Relaxed surfaces of CNTa2 (I41/amd)

Miller indices refer to the conventional cell with roughly a = 4.4 Å, c = 8.9 Å. A slab's termination, or an adsorbate's site, needn't be the most stable one. Unless it was free, the lattice is the bulk crystal's, which may come from another functional.

A (100) slab (8 C, 8 N and 16 Ta atoms), relaxed in r2SCAN:
32
Lattice="4.4274 0 0 0 8.9055 0 0 0 21.5412" pbc="T T F"
C 2.214 2.236 7.238
C 0 8.896 7.238
N 0 4.491 7.381
N 2.214 6.641 7.381
Ta 2.214 0.096 7.579
Ta 0 2.13 7.579
Ta 2.214 4.342 7.567
Ta 0 6.79 7.567
Ta 2.214 2.293 9.592
Ta 0 4.521 9.591
Ta 2.214 6.611 9.591
Ta 0 8.839 9.592
N 2.214 0.005 9.683
N 0 2.221 9.683
C 2.214 4.452 9.699
C 0 6.68 9.699
C 2.214 2.228 11.842
C 0 8.904 11.842
Ta 2.214 0.068 11.95
Ta 0 2.158 11.95
Ta 2.214 4.386 11.949
N 0 4.458 11.858
Ta 0 6.745 11.949
N 2.214 6.674 11.858
Ta 2.214 2.337 13.974
Ta 0 4.549 13.962
Ta 2.214 6.583 13.962
Ta 0 8.795 13.974
N 2.214 0.038 14.16
N 0 2.188 14.16
C 2.214 4.443 14.303
C 0 6.689 14.303

A (100) slab with H added as an adsorbate (16 C, 1 H, 16 N and 32 Ta atoms), relaxed in r2SCAN with the first 32 atoms held:
65
Lattice="8.8549 0 0 0 8.9055 0 0 0 21.5412" pbc="T T F"
C 2.214 2.236 5.988
C 6.641 2.236 5.988
C 0 8.896 5.988
C 4.427 8.896 5.988
N 0 4.491 6.131
N 4.427 4.491 6.131
N 2.214 6.641 6.131
N 6.641 6.641 6.131
Ta 2.214 0.096 6.329
Ta 6.641 0.096 6.329
Ta 0 2.13 6.329
Ta 4.427 2.13 6.329
Ta 2.214 4.342 6.317
Ta 6.641 4.342 6.317
Ta 0 6.79 6.317
Ta 4.427 6.79 6.317
Ta 2.214 2.293 8.342
Ta 6.641 2.293 8.342
Ta 0 4.521 8.341
Ta 4.427 4.521 8.341
Ta 2.214 6.611 8.341
Ta 6.641 6.611 8.341
Ta 0 8.839 8.342
Ta 4.427 8.839 8.342
N 2.214 0.005 8.433
N 6.641 0.005 8.433
N 0 2.221 8.433
N 4.427 2.221 8.433
C 2.214 4.452 8.449
C 6.641 4.452 8.449
C 0 6.68 8.449
C 4.427 6.68 8.449
C 0.007 0.004 10.594
C 4.421 0.004 10.594
C 2.214 2.234 10.582
C 6.641 2.232 10.597
N 0.002 4.464 10.614
N 4.426 4.464 10.614
N 2.214 6.677 10.614
N 6.641 6.674 10.598
Ta 2.214 0.128 10.673
Ta 6.641 0.072 10.691
Ta 0.024 2.167 10.695
Ta 4.403 2.167 10.695
Ta 2.214 4.356 10.675
Ta 6.641 4.385 10.682
Ta 4.442 6.755 10.677
Ta 8.84 6.755 10.677
Ta 6.641 2.344 12.716
Ta 4.428 4.548 12.706
Ta 8.854 4.548 12.706
Ta 2.214 6.588 12.692
Ta 6.641 6.591 12.697
Ta 4.432 8.797 12.718
Ta 8.85 8.797 12.718
N 2.214 8.904 12.83
N 6.641 0.042 12.911
N 4.44 2.199 12.881
N 8.842 2.199 12.881
Ta 2.214 2.35 12.883
C 6.641 4.448 13.026
C 2.214 4.455 13.016
C 0.001 6.693 13.027
C 4.426 6.693 13.027
H 2.214 2.198 14.68

A (100) slab with S added as an adsorbate (16 C, 16 N, 1 S and 32 Ta atoms), relaxed in r2SCAN with the first 32 atoms held:
65
Lattice="8.8549 0 0 0 8.9055 0 0 0 21.5412" pbc="T T F"
C 2.214 2.236 5.988
C 6.641 2.236 5.988
C 0 8.896 5.988
C 4.427 8.896 5.988
N 0 4.491 6.131
N 4.427 4.491 6.131
N 2.214 6.641 6.131
N 6.641 6.641 6.131
Ta 2.214 0.096 6.329
Ta 6.641 0.096 6.329
Ta 0 2.13 6.329
Ta 4.427 2.13 6.329
Ta 2.214 4.342 6.317
Ta 6.641 4.342 6.317
Ta 0 6.79 6.317
Ta 4.427 6.79 6.317
Ta 2.214 2.293 8.342
Ta 6.641 2.293 8.342
Ta 0 4.521 8.341
Ta 4.427 4.521 8.341
Ta 2.214 6.611 8.341
Ta 6.641 6.611 8.341
Ta 0 8.839 8.342
Ta 4.427 8.839 8.342
N 2.214 0.005 8.433
N 6.641 0.005 8.433
N 0 2.221 8.433
N 4.427 2.221 8.433
C 2.214 4.452 8.449
C 6.641 4.452 8.449
C 0 6.68 8.449
C 4.427 6.68 8.449
C 0.001 0.007 10.594
C 4.426 0.007 10.594
C 6.641 2.229 10.574
Ta 2.214 4.331 10.621
N 0 4.465 10.616
N 4.428 4.465 10.616
N 2.214 6.667 10.61
N 6.641 6.672 10.614
Ta 2.214 0.138 10.654
Ta 6.641 0.091 10.71
C 2.214 2.236 10.653
Ta 4.447 2.172 10.692
Ta 8.836 2.172 10.692
Ta 6.641 4.369 10.714
Ta 0.012 6.764 10.697
Ta 4.416 6.764 10.697
Ta 6.641 2.354 12.72
Ta 4.437 4.575 12.71
Ta 8.845 4.575 12.71
Ta 2.214 6.626 12.684
Ta 6.641 6.607 12.71
Ta 0.02 8.815 12.721
Ta 4.407 8.815 12.721
N 2.214 0.062 12.812
N 0.041 2.217 12.824
N 4.387 2.217 12.824
N 6.641 0.064 12.912
C 2.214 4.459 12.904
C 0.004 6.708 13.043
C 4.424 6.708 13.043
C 6.641 4.462 13.053
Ta 2.214 2.339 13.284
S 2.214 2.21 15.468

A (100) slab with S added as an adsorbate (16 C, 16 N, 1 S and 32 Ta atoms), relaxed in r2SCAN with the first 32 atoms held:
65
Lattice="8.8549 0 0 0 8.9055 0 0 0 21.5412" pbc="T T F"
C 2.214 2.236 5.988
C 6.641 2.236 5.988
C 0 8.896 5.988
C 4.427 8.896 5.988
N 0 4.491 6.131
N 4.427 4.491 6.131
N 2.214 6.641 6.131
N 6.641 6.641 6.131
Ta 2.214 0.096 6.329
Ta 6.641 0.096 6.329
Ta 0 2.13 6.329
Ta 4.427 2.13 6.329
Ta 2.214 4.342 6.317
Ta 6.641 4.342 6.317
Ta 0 6.79 6.317
Ta 4.427 6.79 6.317
Ta 2.214 2.293 8.342
Ta 6.641 2.293 8.342
Ta 0 4.521 8.341
Ta 4.427 4.521 8.341
Ta 2.214 6.611 8.341
Ta 6.641 6.611 8.341
Ta 0 8.839 8.342
Ta 4.427 8.839 8.342
N 2.214 0.005 8.433
N 6.641 0.005 8.433
N 0 2.221 8.433
N 4.427 2.221 8.433
C 2.214 4.452 8.449
C 6.641 4.452 8.449
C 0 6.68 8.449
C 4.427 6.68 8.449
C 4.422 0 10.574
Ta 2.224 0.093 10.617
Ta 8.845 2.135 10.618
C 6.647 2.225 10.573
Ta 6.62 4.393 10.648
N 8.841 4.441 10.602
N 4.417 4.458 10.612
N 2.226 6.691 10.602
Ta 4.446 6.738 10.647
N 6.651 6.672 10.613
Ta 6.637 0.053 10.733
C 2.207 2.236 10.679
Ta 4.433 2.173 10.731
Ta 2.214 4.384 10.708
Ta 0.001 6.746 10.711
C 0.007 8.895 10.677
N 8.757 2.328 12.634
N 2.309 8.804 12.632
Ta 6.575 2.328 12.698
Ta 4.394 4.52 12.71
Ta 0.004 4.571 12.695
Ta 2.208 6.561 12.695
Ta 6.675 6.612 12.71
Ta 4.494 8.804 12.698
Ta 2.182 2.291 12.928
Ta 0.03 8.84 12.921
N 6.701 0.061 12.984
N 4.365 2.166 12.981
C 6.63 4.455 12.971
C 4.438 6.678 12.97
C 2.196 4.397 13.081
C 0.017 6.734 13.084
S 1.113 1.12 14.877

A (100) slab (16 C, 16 N and 32 Ta atoms), relaxed in r2SCAN with the first 32 atoms held:
64
Lattice="8.8549 0 0 0 8.9055 0 0 0 21.5412" pbc="T T F"
C 2.214 2.236 5.988
C 6.641 2.236 5.988
C 0 8.896 5.988
C 4.427 8.896 5.988
N 0 4.491 6.131
N 4.427 4.491 6.131
N 2.214 6.641 6.131
N 6.641 6.641 6.131
Ta 2.214 0.096 6.329
Ta 6.641 0.096 6.329
Ta 0 2.13 6.329
Ta 4.427 2.13 6.329
Ta 2.214 4.342 6.317
Ta 6.641 4.342 6.317
Ta 0 6.79 6.317
Ta 4.427 6.79 6.317
Ta 2.214 2.293 8.342
Ta 6.641 2.293 8.342
Ta 0 4.521 8.341
Ta 4.427 4.521 8.341
Ta 2.214 6.611 8.341
Ta 6.641 6.611 8.341
Ta 0 8.839 8.342
Ta 4.427 8.839 8.342
N 2.214 0.005 8.433
N 6.641 0.005 8.433
N 0 2.221 8.433
N 4.427 2.221 8.433
C 2.214 4.452 8.449
C 6.641 4.452 8.449
C 0 6.68 8.449
C 4.427 6.68 8.449
C 2.214 2.228 10.591
C 6.641 2.23 10.59
N 0 4.46 10.601
N 4.428 4.46 10.601
N 2.214 6.673 10.6
N 6.641 6.674 10.604
C 0 8.904 10.591
C 4.428 8.904 10.591
Ta 2.214 0.071 10.688
Ta 6.641 0.073 10.686
Ta 4.429 2.155 10.687
Ta 8.853 2.155 10.687
Ta 2.214 4.386 10.679
Ta 6.641 4.386 10.68
Ta 0.003 6.747 10.679
Ta 4.425 6.747 10.679
Ta 2.214 2.339 12.717
Ta 6.641 2.339 12.717
Ta -0.001 4.543 12.698
Ta 4.428 4.543 12.698
Ta 2.214 6.588 12.698
Ta 6.641 6.589 12.699
Ta 0.005 8.795 12.716
Ta 4.422 8.795 12.716
N 2.214 0.033 12.905
N 6.641 0.03 12.892
N 0 2.196 12.9
N 4.427 2.196 12.9
C 2.214 4.443 13.033
C 6.641 4.443 13.035
C -0.001 6.69 13.033
C 4.428 6.69 13.033
